Relaxed structures: CrPd4

Films of CrPd4 with (001) faces were cut to different thicknesses. Each has the bulk's composition, and bare surfaces. The in-plane lattice was held at the bulk's, and all atoms relaxed.

The (001) surface of CrPd4 (I4/m), 3.9 Å film, spin-polarized, not the ground state, relaxed in r2SCAN:
10
Lattice="6.1557 0 0 0 6.1557 0 0 0 14.9283" pbc="T T F"
Pd 1.867 0.638 6.498
Pd 5.518 1.867 6.498
Pd 0.638 4.289 6.498
Pd 4.289 5.518 6.498
Cr 3.078 3.078 6.704
Cr 0 0 8.224
Pd 3.716 1.211 8.43
Pd 1.211 2.44 8.43
Pd 4.945 3.716 8.43
Pd 2.44 4.945 8.43

The (001) surface of CrPd4 (I4/m), 3.9 Å film, spin-polarized, not the ground state, relaxed in PBEsol:
10
Lattice="6.0866 0 0 0 6.0866 0 0 0 14.9283" pbc="T T F"
Pd 1.862 0.662 6.491
Pd 5.425 1.862 6.491
Pd 0.662 4.224 6.491
Pd 4.224 5.425 6.491
Cr 3.043 3.043 6.841
Cr 0 0 8.087
Pd 3.705 1.181 8.437
Pd 1.181 2.382 8.437
Pd 4.905 3.705 8.437
Pd 2.382 4.905 8.437

The (001) surface of CrPd4 (I4/m), 5.8 Å film, spin-polarized, not the ground state, relaxed in r2SCAN:
15
Lattice="6.1557 0 0 0 6.1557 0 0 0 16.8565" pbc="T T F"
Pd 1.834 0.625 6.508
Pd 5.531 1.834 6.508
Pd 0.625 4.322 6.508
Pd 4.322 5.531 6.508
Cr 3.078 3.078 6.591
Cr 0 0 8.428
Pd 3.676 1.229 8.428
Pd 1.229 2.48 8.428
Pd 4.927 3.676 8.428
Pd 2.48 4.927 8.428
Pd 1.834 0.625 10.348
Pd 5.531 1.834 10.348
Cr 3.078 3.078 10.266
Pd 0.625 4.322 10.348
Pd 4.322 5.531 10.348

The (001) surface of CrPd4 (I4/m), 5.8 Å film, spin-polarized, not the ground state, relaxed in PBEsol:
15
Lattice="6.0866 0 0 0 6.0866 0 0 0 16.8565" pbc="T T F"
Pd 1.814 0.634 6.518
Pd 5.453 1.814 6.518
Pd 0.634 4.273 6.518
Pd 4.273 5.453 6.518
Cr 3.043 3.043 6.672
Cr 0 0 8.428
Pd 3.645 1.209 8.428
Pd 1.209 2.441 8.428
Pd 4.877 3.645 8.428
Pd 2.441 4.877 8.428
Cr 3.043 3.043 10.184
Pd 1.814 0.634 10.339
Pd 5.453 1.814 10.339
Pd 0.634 4.273 10.339
Pd 4.273 5.453 10.339

The (001) surface of CrPd4 (I4/m), 7.7 Å film, spin-polarized, not the ground state, relaxed in r2SCAN:
20
Lattice="6.1557 0 0 0 6.1557 0 0 0 18.7848" pbc="T T F"
Pd 1.843 0.623 6.497
Pd 5.533 1.843 6.497
Cr 3.078 3.078 6.548
Pd 0.623 4.313 6.497
Pd 4.313 5.533 6.497
Cr 0 0 8.391
Pd 3.687 1.241 8.425
Pd 1.241 2.468 8.425
Pd 4.915 3.687 8.425
Pd 2.468 4.915 8.425
Pd 1.837 0.609 10.36
Pd 5.546 1.837 10.36
Cr 3.078 3.078 10.394
Pd 0.609 4.319 10.36
Pd 4.319 5.546 10.36
Cr 0 0 12.237
Pd 3.701 1.235 12.288
Pd 1.235 2.455 12.288
Pd 4.92 3.701 12.288
Pd 2.455 4.92 12.288

The (001) surface of CrPd4 (I4/m), 7.7 Å film, spin-polarized, not the ground state, relaxed in PBEsol:
20
Lattice="6.0866 0 0 0 6.0866 0 0 0 18.7848" pbc="T T F"
Pd 1.822 0.626 6.519
Pd 5.46 1.822 6.519
Pd 0.626 4.264 6.519
Pd 4.264 5.46 6.519
Cr 3.043 3.043 6.649
Cr 0 0 8.384
Pd 3.653 1.225 8.433
Pd 1.225 2.434 8.433
Pd 4.862 3.653 8.433
Pd 2.434 4.862 8.433
Pd 1.819 0.61 10.351
Pd 5.477 1.819 10.351
Cr 3.043 3.043 10.401
Pd 0.61 4.268 10.351
Pd 4.268 5.477 10.351
Cr 0 0 12.136
Pd 3.67 1.221 12.266
Pd 1.221 2.417 12.266
Pd 4.865 3.67 12.266
Pd 2.417 4.865 12.266
